Relaxed structures from a DFT study of interstitial H at the coincidence interface of Al3Sc(111) with Ru(0001)

They can include metastable forms and reference structures, such as a clean host or a free molecule. Learned potentials proposed many of the starting structures, and made any amorphous part.

A periodic cell (Al54HRu52Sc18), relaxed in r2SCAN with the first 25 atoms held:
125
Lattice="8.6688 5.0049 0 -8.6688 5.0049 0 0 0 22.5399" pbc="T T T"
Ru -1.45 5.388 18.533
Ru 0.716 7.213 18.533
Ru -1.947 8.177 18.533
Ru -0.723 2.644 18.589
Ru -3.371 3.463 18.593
Ru 3.981 3.914 18.589
Ru -5.94 4.21 18.589
Ru 1.167 4.574 18.629
Ru 6.015 5.798 18.593
Ru -3.961 6.318 18.629
Ru 3.344 6.512 18.593
Ru 0.113 9.886 18.629
Ru 1.996 1.921 18.665
Al 3.461 2.65 20.705
Al -2.259 2.723 20.696
Al 0.632 2.825 20.705
Al 4.818 5.204 20.696
Al -6.774 5.293 20.705
Al 3.428 7.845 20.696
Al -0.73 5.262 20.84
Al -2.417 7.616 20.84
Al 0.465 7.9 20.84
Sc -3.724 5.145 20.895
Sc 7.648 5.263 20.895
Sc 2.064 5.365 20.895
Al 0.556 1.1 0.636
Al 2.004 3.589 0.638
Al -5.231 6.097 0.639
Al -3.773 3.573 0.668
Sc -0.878 3.578 0.655
Sc 4.866 3.594 0.655
Al -2.314 6.088 0.674
Al 0.552 6.124 0.673
Al 3.46 6.116 0.666
Al 6.312 6.104 0.668
Al -0.91 8.586 0.676
Sc 2.01 8.622 0.655
Al -0.888 1.937 3.024
Sc 2 1.931 3.005
Al -5.229 4.434 3.025
Al -2.325 4.429 3.033
Al 0.558 4.431 3.02
Al 3.449 4.431 3.024
Al 6.326 4.429 3.032
Al -3.781 6.939 3.022
Sc -0.888 6.937 3.023
Al 2.002 6.949 3.033
Sc 4.891 6.936 3.02
Al 0.557 9.441 3.021
Al -2.336 2.776 5.391
Al 0.555 2.778 5.383
Al 3.45 2.77 5.383
Al -6.67 5.267 5.385
Sc -3.783 5.273 5.395
Al -0.89 5.262 5.376
Sc 2.008 5.269 5.394
Al 4.899 5.271 5.386
Sc 7.783 5.28 5.396
Al -2.337 7.783 5.376
Al 0.568 7.778 5.379
Al 3.445 7.773 5.392
Sc 4.937 3.603 7.749
Al -2.358 6.108 7.736
Al 0.582 6.084 7.736
Al 3.491 6.084 7.748
Al -0.877 8.645 7.736
Al 0.541 1.13 7.758
Al -3.812 3.614 7.76
Sc -0.91 3.647 7.753
Al 2.032 3.625 7.755
Al -5.227 6.081 7.756
Al 6.356 6.144 7.759
Sc 1.976 8.574 7.76
Sc -0.868 6.954 10.007
Sc 2.018 1.958 10.063
Al 2.077 6.626 10.134
Sc 4.918 6.973 10.103
Al -0.855 2.219 10.226
Al -5.505 4.319 10.238
Al 3.7 4.29 10.225
Al 0.574 4.432 10.221
Al 6.538 4.548 10.18
Al -2.524 4.601 10.201
Al -3.772 6.948 10.235
Al 0.505 9.554 10.218
H 0.626 7.388 11.541
Ru -1.167 1.052 12.331
Ru 3.538 2.357 12.332
Ru 0.838 3.037 12.331
Ru -4.336 4.611 12.341
Ru 2.817 5.077 12.342
Ru -7.053 5.378 12.331
Ru 0.202 5.761 12.319
Ru -2.43 6.497 12.323
Ru 2.333 7.737 12.35
Ru -0.54 8.501 12.303
Ru -1.773 3.767 12.385
Ru 5.476 4.25 12.375
Ru 4.882 6.919 12.558
Ru 1.995 1.918 14.448
Ru -0.663 2.634 14.446
Ru 3.946 3.856 14.446
Ru -5.971 4.259 14.441
Ru 1.299 4.58 14.437
Ru -8.63 4.988 14.431
Ru -1.339 5.367 14.423
Ru -4.02 6.188 14.433
Ru 0.671 7.319 14.422
Ru -2.027 8.075 14.419
Ru -3.322 3.48 14.492
Ru 6.011 5.735 14.491
Ru 3.292 6.534 14.49
Ru -1.069 1.108 16.522
Ru 3.533 2.327 16.525
Ru 0.872 3.046 16.525
Ru -1.774 3.829 16.518
Ru 5.533 4.229 16.519
Ru -4.44 4.675 16.524
Ru 2.823 4.979 16.526
Ru -7.088 5.388 16.526
Ru 0.194 5.752 16.473
Ru -2.457 6.57 16.477
Ru 4.883 6.921 16.517
Ru 2.225 7.711 16.517
Ru -0.423 8.455 16.471

A periodic cell (Al54HRu52Sc18), relaxed in r2SCAN with the first 25 atoms held:
125
Lattice="8.6688 5.0049 0 -8.6688 5.0049 0 0 0 22.5399" pbc="T T T"
Ru -1.45 5.388 18.533
Ru 0.716 7.213 18.533
Ru -1.947 8.177 18.533
Ru -0.723 2.644 18.589
Ru -3.371 3.463 18.593
Ru 3.981 3.914 18.589
Ru -5.94 4.21 18.589
Ru 1.167 4.574 18.629
Ru 6.015 5.798 18.593
Ru -3.961 6.318 18.629
Ru 3.344 6.512 18.593
Ru 0.113 9.886 18.629
Ru 1.996 1.921 18.665
Al 3.461 2.65 20.705
Al -2.259 2.723 20.696
Al 0.632 2.825 20.705
Al 4.818 5.204 20.696
Al -6.774 5.293 20.705
Al 3.428 7.845 20.696
Al -0.73 5.262 20.84
Al -2.417 7.616 20.84
Al 0.465 7.9 20.84
Sc -3.724 5.145 20.895
Sc 7.648 5.263 20.895
Sc 2.064 5.365 20.895
Al 0.555 1.097 0.636
Al 2.003 3.586 0.638
Al -5.232 6.093 0.639
Al -3.775 3.57 0.668
Sc -0.88 3.574 0.656
Sc 4.865 3.59 0.655
Al -2.315 6.084 0.674
Al 0.551 6.119 0.673
Al 3.459 6.112 0.665
Al 6.31 6.1 0.669
Al -0.912 8.583 0.675
Sc 2.009 8.618 0.655
Al -0.89 1.93 3.024
Sc 1.998 1.926 3.005
Al -5.231 4.428 3.025
Al -2.328 4.423 3.034
Al 0.555 4.425 3.021
Al 3.447 4.424 3.025
Al 6.323 4.422 3.032
Al -3.783 6.931 3.021
Sc -0.891 6.93 3.022
Al 2 6.942 3.032
Sc 4.889 6.93 3.02
Al 0.555 9.434 3.02
Al -2.337 2.767 5.391
Al 0.551 2.768 5.383
Al 3.448 2.761 5.384
Al -6.672 5.262 5.383
Sc -3.785 5.263 5.398
Al -0.893 5.254 5.379
Sc 2.004 5.26 5.394
Al 4.896 5.265 5.388
Sc 7.78 5.27 5.395
Al -2.34 7.774 5.376
Al 0.564 7.767 5.375
Al 3.443 7.762 5.388
Sc 4.933 3.602 7.747
Al -2.356 6.101 7.739
Al 0.576 6.073 7.737
Al -0.877 8.627 7.736
Sc 1.977 8.565 7.746
Al 0.535 1.112 7.755
Al -3.812 3.589 7.758
Sc -0.915 3.636 7.759
Al 2.025 3.609 7.753
Al -5.216 6.068 7.763
Al 3.47 6.071 7.759
Al 6.356 6.13 7.758
Sc 2.011 1.926 10.046
Sc -0.868 6.932 10.027
Sc 4.916 6.928 10.103
Al -0.854 2.2 10.228
Al -5.493 4.202 10.208
Al 3.649 4.298 10.207
Al 0.574 4.418 10.232
Al 6.56 4.539 10.182
Al -2.566 4.598 10.196
Al 1.993 6.654 10.19
Al -3.727 7.027 10.227
Al 0.538 9.459 10.217
H -5.514 5.833 11.567
Ru -1.172 1.047 12.337
Ru 3.546 2.413 12.32
Ru 0.835 3.038 12.331
Ru -4.322 4.576 12.325
Ru 2.816 5.093 12.344
Ru -7.112 5.362 12.334
Ru 0.232 5.809 12.316
Ru -2.413 6.499 12.311
Ru -0.496 8.462 12.314
Ru -1.773 3.761 12.372
Ru 5.477 4.25 12.369
Ru 2.273 7.732 12.379
Ru 4.88 6.92 12.557
Ru -0.661 2.637 14.444
Ru -5.971 4.258 14.448
Ru 1.297 4.584 14.431
Ru -1.334 5.366 14.414
Ru -4.014 6.188 14.431
Ru 0.665 7.32 14.414
Ru -2.024 8.076 14.412
Ru 0.024 9.99 14.439
Ru 1.993 1.924 14.453
Ru -3.319 3.48 14.493
Ru 3.952 3.866 14.456
Ru 6.009 5.736 14.489
Ru 3.294 6.542 14.493
Ru -1.072 1.11 16.524
Ru 3.535 2.329 16.525
Ru 0.871 3.049 16.525
Ru -1.773 3.831 16.517
Ru 5.536 4.23 16.52
Ru -4.438 4.675 16.526
Ru 2.821 4.981 16.525
Ru -7.091 5.39 16.525
Ru 0.194 5.752 16.471
Ru -2.456 6.569 16.471
Ru 4.885 6.924 16.519
Ru 2.222 7.713 16.518
Ru -0.425 8.452 16.472

A periodic cell (Al54HRu52Sc18), relaxed in r2SCAN with the first 25 atoms held:
125
Lattice="8.6688 5.0049 0 -8.6688 5.0049 0 0 0 22.5399" pbc="T T T"
Ru -1.45 5.388 18.533
Ru 0.716 7.213 18.533
Ru -1.947 8.177 18.533
Ru -0.723 2.644 18.589
Ru -3.371 3.463 18.593
Ru 3.981 3.914 18.589
Ru -5.94 4.21 18.589
Ru 1.167 4.574 18.629
Ru 6.015 5.798 18.593
Ru -3.961 6.318 18.629
Ru 3.344 6.512 18.593
Ru 0.113 9.886 18.629
Ru 1.996 1.921 18.665
Al 3.461 2.65 20.705
Al -2.259 2.723 20.696
Al 0.632 2.825 20.705
Al 4.818 5.204 20.696
Al -6.774 5.293 20.705
Al 3.428 7.845 20.696
Al -0.73 5.262 20.84
Al -2.417 7.616 20.84
Al 0.465 7.9 20.84
Sc -3.724 5.145 20.895
Sc 7.648 5.263 20.895
Sc 2.064 5.365 20.895
Al 0.555 1.086 0.637
Al 2.002 3.576 0.637
Al -5.233 6.083 0.639
Al -3.775 3.56 0.665
Sc -0.88 3.563 0.654
Sc 4.864 3.579 0.655
Al -2.315 6.075 0.674
Al 0.55 6.11 0.674
Al 3.458 6.102 0.667
Al 6.31 6.089 0.669
Al -0.912 8.573 0.675
Sc 2.008 8.607 0.654
Al -0.891 1.913 3.023
Sc 1.997 1.909 3.005
Al -5.232 4.411 3.023
Al -2.328 4.406 3.031
Al 0.554 4.408 3.02
Al 3.446 4.408 3.024
Al 6.322 4.406 3.032
Al -3.784 6.915 3.021
Sc -0.892 6.914 3.023
Al 1.998 6.925 3.033
Sc 4.888 6.914 3.018
Al 0.553 9.418 3.02
Al -2.339 2.743 5.388
Al 0.551 2.745 5.383
Al 3.447 2.739 5.383
Al -6.672 5.235 5.381
Sc -3.787 5.24 5.392
Al -0.895 5.233 5.378
Sc 2 5.236 5.394
Al 4.893 5.24 5.386
Sc 7.78 5.246 5.395
Al 0.564 7.745 5.378
Al 3.44 7.739 5.387
Al -2.343 7.753 5.377
Al -3.819 3.565 7.75
Al 0.569 6.047 7.741
Al -2.364 6.073 7.739
Al -0.879 8.599 7.741
Al 0.544 1.082 7.753
Sc -0.919 3.607 7.75
Al 2.022 3.581 7.756
Sc 4.927 3.571 7.753
Al -5.225 6.042 7.752
Al 3.458 6.038 7.751
Al 6.352 6.1 7.751
Sc 1.979 8.534 7.755
Sc -0.885 6.9 10.032
Sc 2.027 1.899 10.061
Al -0.792 2.111 10.139
Sc 4.886 6.889 10.073
Al -5.48 4.265 10.228
Al 3.665 4.252 10.23
Al 0.552 4.391 10.24
Al 6.556 4.483 10.178
Al -2.566 4.56 10.167
Al 1.984 6.644 10.198
Al -3.782 6.917 10.243
Al 0.55 9.43 10.237
H -2.296 2.247 11.612
Ru -1.135 1.024 12.299
Ru 3.538 2.366 12.339
Ru 0.854 3.024 12.331
Ru -4.341 4.642 12.33
Ru 2.823 5.097 12.346
Ru -7.058 5.372 12.33
Ru 0.238 5.807 12.314
Ru -2.416 6.507 12.325
Ru -0.504 8.455 12.318
Ru -1.736 3.843 12.374
Ru 5.468 4.255 12.368
Ru 2.283 7.748 12.379
Ru 4.839 6.925 12.566
Ru -0.66 2.638 14.442
Ru 3.948 3.864 14.448
Ru -5.964 4.267 14.441
Ru 1.298 4.585 14.432
Ru -8.635 4.99 14.431
Ru -1.327 5.382 14.426
Ru -4.016 6.196 14.436
Ru 0.666 7.326 14.415
Ru -2.025 8.089 14.416
Ru 1.996 1.919 14.45
Ru -3.318 3.501 14.488
Ru 6.014 5.737 14.486
Ru 3.277 6.54 14.503
Ru -1.071 1.111 16.521
Ru 3.534 2.331 16.524
Ru 0.87 3.048 16.523
Ru -1.772 3.834 16.518
Ru 5.534 4.235 16.519
Ru -4.438 4.679 16.524
Ru 2.822 4.978 16.527
Ru -7.088 5.39 16.523
Ru 0.197 5.756 16.474
Ru -2.455 6.575 16.475
Ru 4.885 6.928 16.515
Ru 2.222 7.718 16.52
Ru -0.423 8.458 16.473

A periodic cell (Al54HRu52Sc18), relaxed in r2SCAN with the first 25 atoms held:
125
Lattice="8.6688 5.0049 0 -8.6688 5.0049 0 0 0 22.5399" pbc="T T T"
Ru -1.45 5.388 18.533
Ru 0.716 7.213 18.533
Ru -1.947 8.177 18.533
Ru -0.723 2.644 18.589
Ru -3.371 3.463 18.593
Ru 3.981 3.914 18.589
Ru -5.94 4.21 18.589
Ru 1.167 4.574 18.629
Ru 6.015 5.798 18.593
Ru -3.961 6.318 18.629
Ru 3.344 6.512 18.593
Ru 0.113 9.886 18.629
Ru 1.996 1.921 18.665
Al 3.461 2.65 20.705
Al -2.259 2.723 20.696
Al 0.632 2.825 20.705
Al 4.818 5.204 20.696
Al -6.774 5.293 20.705
Al 3.428 7.845 20.696
Al -0.73 5.262 20.84
Al -2.417 7.616 20.84
Al 0.465 7.9 20.84
Sc -3.724 5.145 20.895
Sc 7.648 5.263 20.895
Sc 2.064 5.365 20.895
Al 0.562 1.114 0.635
Al 2.011 3.603 0.639
Al -5.224 6.112 0.637
Al -3.766 3.587 0.67
Sc -0.871 3.591 0.658
Sc 4.874 3.609 0.654
Al -2.308 6.101 0.672
Al 0.559 6.137 0.671
Al 3.467 6.131 0.661
Al 6.319 6.118 0.668
Al -0.904 8.6 0.674
Sc 2.016 8.636 0.654
Al -0.877 1.963 3.028
Sc 2.009 1.956 3.003
Al -5.218 4.458 3.021
Al -2.311 4.451 3.033
Al 0.567 4.455 3.021
Al 3.461 4.454 3.02
Al 6.339 4.455 3.029
Al -3.77 6.963 3.018
Sc -0.877 6.96 3.018
Al 2.014 6.973 3.029
Sc 4.903 6.96 3.018
Al 0.566 9.467 3.016
Al -2.318 2.81 5.402
Al 0.569 2.813 5.397
Al 3.464 2.804 5.377
Al -6.657 5.306 5.38
Sc -3.776 5.305 5.381
Al -0.874 5.292 5.377
Sc 2.033 5.301 5.383
Al 4.918 5.309 5.388
Sc 7.799 5.31 5.395
Al -2.323 7.816 5.371
Al 0.585 7.812 5.371
Al 3.466 7.805 5.386
Sc 4.951 3.656 7.742
Al -5.207 6.127 7.744
Al -2.368 6.173 7.681
Al 0.633 6.159 7.684
Sc 2.009 8.633 7.744
Al -0.853 8.671 7.741
Al 0.549 1.164 7.763
Al -3.787 3.655 7.765
Sc -0.886 3.726 7.811
Al 2.049 3.664 7.766
Al 3.5 6.129 7.754
Al 6.383 6.184 7.763
H -0.863 4.865 9.464
Sc -0.86 6.879 9.98
Sc 2.037 1.945 10.059
Sc 4.948 6.994 10.102
Al -5.482 4.327 10.248
Al 3.713 4.331 10.213
Al 6.582 4.546 10.194
Al 2.019 6.739 10.163
Al -3.749 7.008 10.229
Al 0.559 9.448 10.24
Al -0.823 2.225 10.266
Al 0.753 4.455 10.286
Al -2.604 4.612 10.257
Ru -1.176 1.031 12.344
Ru 3.535 2.343 12.328
Ru 0.828 3.011 12.327
Ru 2.802 5.077 12.329
Ru -7.056 5.365 12.336
Ru 0.233 5.82 12.333
Ru -2.416 6.473 12.304
Ru -0.498 8.431 12.308
Ru -1.804 3.717 12.395
Ru 5.475 4.234 12.369
Ru -4.349 4.6 12.369
Ru 2.267 7.733 12.388
Ru 4.877 6.9 12.558
Ru 1.992 1.913 14.447
Ru 3.94 3.849 14.438
Ru 1.292 4.575 14.43
Ru -1.334 5.352 14.412
Ru -4.016 6.187 14.432
Ru 0.665 7.318 14.419
Ru -2.022 8.068 14.409
Ru 0.032 9.979 14.429
Ru -0.666 2.623 14.45
Ru -3.333 3.465 14.503
Ru -5.974 4.256 14.452
Ru 6.006 5.725 14.49
Ru 3.29 6.529 14.493
Ru -1.072 1.101 16.523
Ru 3.532 2.325 16.524
Ru 0.87 3.043 16.525
Ru -1.776 3.825 16.519
Ru 5.531 4.221 16.516
Ru -4.44 4.673 16.527
Ru 2.82 4.973 16.523
Ru -7.092 5.387 16.526
Ru 0.193 5.746 16.472
Ru -2.454 6.565 16.469
Ru 4.88 6.913 16.521
Ru 2.222 7.707 16.52
Ru -0.427 8.449 16.471

A periodic cell (Al54HRu52Sc18), relaxed in r2SCAN with the first 25 atoms held:
125
Lattice="8.6688 5.0049 0 -8.6688 5.0049 0 0 0 22.5399" pbc="T T T"
Ru -1.45 5.388 18.533
Ru 0.716 7.213 18.533
Ru -1.947 8.177 18.533
Ru -0.723 2.644 18.589
Ru -3.371 3.463 18.593
Ru 3.981 3.914 18.589
Ru -5.94 4.21 18.589
Ru 1.167 4.574 18.629
Ru 6.015 5.798 18.593
Ru -3.961 6.318 18.629
Ru 3.344 6.512 18.593
Ru 0.113 9.886 18.629
Ru 1.996 1.921 18.665
Al 3.461 2.65 20.705
Al -2.259 2.723 20.696
Al 0.632 2.825 20.705
Al 4.818 5.204 20.696
Al -6.774 5.293 20.705
Al 3.428 7.845 20.696
Al -0.73 5.262 20.84
Al -2.417 7.616 20.84
Al 0.465 7.9 20.84
Sc -3.724 5.145 20.895
Sc 7.648 5.263 20.895
Sc 2.064 5.365 20.895
Al 0.547 1.111 0.634
Al 1.995 3.601 0.637
Al -5.239 6.107 0.635
Al -3.782 3.584 0.669
Sc -0.886 3.589 0.653
Sc 4.857 3.605 0.652
Al -2.322 6.099 0.673
Al 0.545 6.134 0.672
Al 3.452 6.129 0.664
Al 6.303 6.115 0.665
Al -0.92 8.596 0.674
Sc 2.001 8.634 0.652
Al -0.903 1.956 3.022
Sc 1.984 1.951 2.993
Al -2.339 4.448 3.031
Al 0.541 4.45 3.02
Al 6.31 4.448 3.03
Al -5.243 4.453 3.02
Al 3.433 4.453 3.018
Al -3.795 6.956 3.016
Sc -0.903 6.954 3.022
Al 1.987 6.968 3.032
Sc 4.877 6.957 3.019
Al 0.538 9.46 3.015
Al -2.353 2.807 5.392
Al 0.541 2.798 5.384
Al 3.437 2.809 5.356
Al -6.697 5.281 5.357
Sc -3.804 5.302 5.394
Al -0.912 5.286 5.379
Sc 1.986 5.296 5.395
Al 4.877 5.306 5.384
Sc 7.762 5.307 5.397
Al -2.352 7.81 5.374
Al 0.545 7.802 5.375
Al 3.427 7.796 5.388
Sc 4.922 3.664 7.733
Al -5.292 6.145 7.653
Al 0.547 6.114 7.738
Al -2.386 6.151 7.749
Sc 1.948 8.589 7.747
Al -0.897 8.675 7.742
Al 0.518 1.146 7.759
Al 2.007 3.649 7.752
Al -3.844 3.652 7.769
Sc -0.93 3.674 7.758
Al 3.442 6.114 7.761
Al 6.326 6.187 7.758
H -5.035 5.955 9.484
Sc 2.029 1.944 10.036
Sc -0.899 6.978 10.031
Sc 4.861 7.016 10.1
Al -0.871 2.232 10.233
Al 3.644 4.34 10.199
Al 0.57 4.437 10.237
Al -2.567 4.635 10.219
Al 6.54 4.621 10.175
Al 1.956 6.693 10.197
Al 0.505 9.509 10.238
Al -5.55 4.286 10.299
Al -3.743 7.092 10.268
Ru -1.153 1.031 12.325
Ru 0.851 3.024 12.327
Ru 2.815 5.083 12.347
Ru -7.046 5.369 12.334
Ru 0.235 5.811 12.316
Ru -2.433 6.478 12.315
Ru -0.484 8.447 12.322
Ru 3.537 2.36 12.357
Ru -1.777 3.748 12.375
Ru 5.488 4.217 12.358
Ru -4.333 4.582 12.376
Ru 2.293 7.729 12.394
Ru 4.891 6.905 12.555
Ru -0.657 2.63 14.442
Ru 3.954 3.86 14.447
Ru 1.298 4.578 14.43
Ru -1.328 5.358 14.413
Ru -4.016 6.182 14.435
Ru 0.671 7.313 14.42
Ru -2.014 8.068 14.412
Ru 0.039 9.985 14.432
Ru 1.998 1.916 14.452
Ru -3.312 3.464 14.498
Ru -5.971 4.255 14.452
Ru 6.019 5.724 14.483
Ru 3.304 6.532 14.496
Ru -1.068 1.105 16.521
Ru 3.536 2.327 16.525
Ru 0.873 3.044 16.525
Ru -1.769 3.828 16.517
Ru 5.538 4.225 16.516
Ru -4.436 4.669 16.526
Ru 2.824 4.976 16.525
Ru -7.087 5.388 16.526
Ru 0.195 5.748 16.472
Ru -2.451 6.565 16.471
Ru 4.89 6.915 16.52
Ru 2.226 7.707 16.52
Ru -0.421 8.451 16.473

A periodic cell (Al54HRu52Sc18), relaxed in r2SCAN with the first 25 atoms held:
125
Lattice="8.6688 5.0049 0 -8.6688 5.0049 0 0 0 22.5399" pbc="T T T"
Ru -1.45 5.388 18.533
Ru 0.716 7.213 18.533
Ru -1.947 8.177 18.533
Ru -0.723 2.644 18.589
Ru -3.371 3.463 18.593
Ru 3.981 3.914 18.589
Ru -5.94 4.21 18.589
Ru 1.167 4.574 18.629
Ru 6.015 5.798 18.593
Ru -3.961 6.318 18.629
Ru 3.344 6.512 18.593
Ru 0.113 9.886 18.629
Ru 1.996 1.921 18.665
Al 3.461 2.65 20.705
Al -2.259 2.723 20.696
Al 0.632 2.825 20.705
Al 4.818 5.204 20.696
Al -6.774 5.293 20.705
Al 3.428 7.845 20.696
Al -0.73 5.262 20.84
Al -2.417 7.616 20.84
Al 0.465 7.9 20.84
Sc -3.724 5.145 20.895
Sc 7.648 5.263 20.895
Sc 2.064 5.365 20.895
Al 0.543 1.109 0.635
Al 1.99 3.597 0.637
Al -5.244 6.104 0.636
Al -3.788 3.581 0.669
Sc -0.892 3.585 0.654
Sc 4.852 3.602 0.654
Al -2.327 6.096 0.674
Al 0.539 6.131 0.671
Al 3.446 6.125 0.666
Al 6.298 6.112 0.664
Al -0.925 8.593 0.674
Sc 1.995 8.63 0.655
Al -0.91 1.949 3.02
Sc 1.978 1.944 3.002
Al -5.252 4.447 3.023
Al -2.348 4.442 3.032
Al 0.534 4.445 3.018
Al 3.426 4.444 3.022
Al 6.302 4.442 3.029
Sc 4.869 6.95 3.019
Al -3.804 6.951 3.019
Sc -0.911 6.95 3.021
Al 1.979 6.963 3.032
Al 0.533 9.454 3.018
Al -2.369 2.795 5.39
Al 0.523 2.797 5.376
Al 3.418 2.788 5.38
Al -6.702 5.284 5.381
Sc -3.814 5.29 5.392
Al -0.922 5.283 5.375
Sc 1.975 5.288 5.391
Al 4.864 5.293 5.388
Sc 7.748 5.3 5.39
Al -2.37 7.802 5.374
Al 0.535 7.797 5.376
Al 3.412 7.79 5.393
Al 0.502 1.161 7.739
Al 1.99 3.647 7.747
Sc 4.893 3.629 7.745
Sc -0.949 3.67 7.75
Al -2.398 6.13 7.738
Al 0.535 6.109 7.727
Al -0.923 8.668 7.727
Al -3.854 3.634 7.76
Al -5.26 6.104 7.751
Al 3.428 6.106 7.76
Al 6.309 6.171 7.76
Sc 1.932 8.6 7.766
Sc 1.977 1.985 10.046
Sc -0.915 6.981 10.011
Sc 4.828 7.003 10.109
Al -0.913 2.235 10.218
Al 3.65 4.311 10.219
Al -5.535 4.36 10.232
Al 0.516 4.447 10.227
Al -2.564 4.614 10.203
Al 6.475 4.583 10.165
Al 1.944 6.695 10.191
Al -3.805 6.967 10.234
Al 0.419 9.62 10.152
H 1.119 8.78 11.786
Ru -1.162 1.043 12.317
Ru 3.533 2.352 12.334
Ru 0.845 3.041 12.326
Ru -4.328 4.599 12.333
Ru -7.038 5.406 12.305
Ru 0.233 5.809 12.307
Ru -2.421 6.495 12.315
Ru -0.56 8.449 12.287
Ru -1.765 3.768 12.377
Ru 5.484 4.234 12.38
Ru 2.822 5.078 12.358
Ru 2.39 7.683 12.402
Ru 4.905 6.912 12.565
Ru -0.657 2.628 14.439
Ru 3.95 3.848 14.448
Ru -5.961 4.264 14.448
Ru 1.296 4.584 14.431
Ru -1.325 5.368 14.414
Ru -4.015 6.182 14.429
Ru 0.674 7.314 14.417
Ru -2.019 8.069 14.421
Ru 0.039 9.986 14.431
Ru 1.998 1.917 14.452
Ru -3.315 3.481 14.491
Ru 6.025 5.726 14.491
Ru 3.319 6.518 14.515
Ru -1.064 1.105 16.521
Ru 3.536 2.322 16.526
Ru 0.872 3.046 16.523
Ru -1.769 3.83 16.515
Ru 5.537 4.225 16.521
Ru -4.436 4.673 16.524
Ru 2.823 4.971 16.528
Ru -7.087 5.388 16.526
Ru 0.196 5.752 16.472
Ru -2.454 6.565 16.471
Ru 4.898 6.92 16.521
Ru 2.23 7.709 16.52
Ru -0.418 8.452 16.473

A periodic cell (Al54HRu52Sc18), relaxed in r2SCAN with the first 25 atoms held:
125
Lattice="8.6688 5.0049 0 -8.6688 5.0049 0 0 0 22.5399" pbc="T T T"
Ru -1.45 5.388 18.533
Ru 0.716 7.213 18.533
Ru -1.947 8.177 18.533
Ru -0.723 2.644 18.589
Ru -3.371 3.463 18.593
Ru 3.981 3.914 18.589
Ru -5.94 4.21 18.589
Ru 1.167 4.574 18.629
Ru 6.015 5.798 18.593
Ru -3.961 6.318 18.629
Ru 3.344 6.512 18.593
Ru 0.113 9.886 18.629
Ru 1.996 1.921 18.665
Al 3.461 2.65 20.705
Al -2.259 2.723 20.696
Al 0.632 2.825 20.705
Al 4.818 5.204 20.696
Al -6.774 5.293 20.705
Al 3.428 7.845 20.696
Al -0.73 5.262 20.84
Al -2.417 7.616 20.84
Al 0.465 7.9 20.84
Sc -3.724 5.145 20.895
Sc 7.648 5.263 20.895
Sc 2.064 5.365 20.895
Al 0.557 1.097 0.636
Al 2.005 3.586 0.637
Al -5.23 6.093 0.639
Al -3.772 3.57 0.667
Sc -0.877 3.574 0.655
Sc 4.867 3.59 0.655
Al -2.313 6.084 0.673
Al 0.553 6.12 0.673
Al 3.461 6.112 0.665
Al 6.312 6.1 0.668
Al -0.91 8.583 0.674
Sc 2.011 8.618 0.654
Al -0.886 1.93 3.022
Sc 2.002 1.926 3.004
Al -5.227 4.428 3.023
Al -2.324 4.423 3.031
Al 0.559 4.425 3.019
Al 3.451 4.425 3.023
Al 6.327 4.423 3.031
Al -3.78 6.932 3.021
Sc -0.887 6.931 3.022
Al 2.003 6.942 3.032
Sc 4.892 6.931 3.017
Al 0.558 9.435 3.019
Al -2.333 2.768 5.386
Al 0.558 2.767 5.382
Al 3.453 2.762 5.384
Al -6.667 5.259 5.382
Sc -3.78 5.265 5.393
Al -0.887 5.255 5.375
Sc 2.007 5.259 5.392
Al 4.899 5.263 5.386
Sc 7.786 5.27 5.393
Al -2.337 7.777 5.376
Al 0.569 7.769 5.377
Al 3.447 7.763 5.386
Sc -0.904 3.634 7.746
Al -2.345 6.108 7.729
Al 0.581 6.077 7.738
Al 3.468 6.067 7.747
Al 6.358 6.13 7.745
Al -0.872 8.633 7.739
Al 0.542 1.112 7.759
Al -3.807 3.602 7.754
Al 2.03 3.608 7.756
Sc 4.937 3.6 7.756
Al -5.221 6.073 7.755
Sc 1.984 8.563 7.751
Sc -0.868 6.952 10.028
Sc 2.015 1.934 10.064
Al -2.474 4.607 10.135
Sc 4.902 6.93 10.061
Al -0.842 2.184 10.213
Al -5.491 4.31 10.206
Al 3.684 4.279 10.229
Al 0.57 4.423 10.235
Al 6.561 4.547 10.188
Al 2.001 6.667 10.188
Al -3.779 6.927 10.245
Al 0.545 9.467 10.239
H -3.337 3.318 11.649
Ru -1.163 1.037 12.334
Ru 3.538 2.356 12.337
Ru 0.839 3.024 12.331
Ru -4.38 4.676 12.329
Ru 2.814 5.096 12.339
Ru -7.053 5.374 12.335
Ru 0.225 5.804 12.316
Ru -2.411 6.501 12.323
Ru -0.499 8.459 12.318
Ru -1.724 3.789 12.351
Ru 5.476 4.251 12.374
Ru 2.257 7.745 12.381
Ru 4.857 6.855 12.559
Ru -0.666 2.633 14.443
Ru 3.945 3.861 14.447
Ru -5.967 4.262 14.441
Ru 1.296 4.583 14.433
Ru -8.633 4.987 14.432
Ru -1.335 5.366 14.418
Ru -4.014 6.198 14.442
Ru 0.664 7.321 14.417
Ru -2.021 8.078 14.418
Ru 1.997 1.92 14.452
Ru -3.32 3.486 14.485
Ru 6.022 5.729 14.494
Ru 3.277 6.54 14.498
Ru -1.068 1.111 16.526
Ru 3.533 2.331 16.526
Ru 0.869 3.046 16.523
Ru -1.775 3.83 16.516
Ru 5.534 4.229 16.519
Ru -4.437 4.674 16.524
Ru 2.821 4.978 16.525
Ru -7.087 5.388 16.523
Ru 0.192 5.752 16.472
Ru -2.453 6.569 16.477
Ru 4.884 6.924 16.514
Ru 2.222 7.715 16.522
Ru -0.423 8.455 16.473
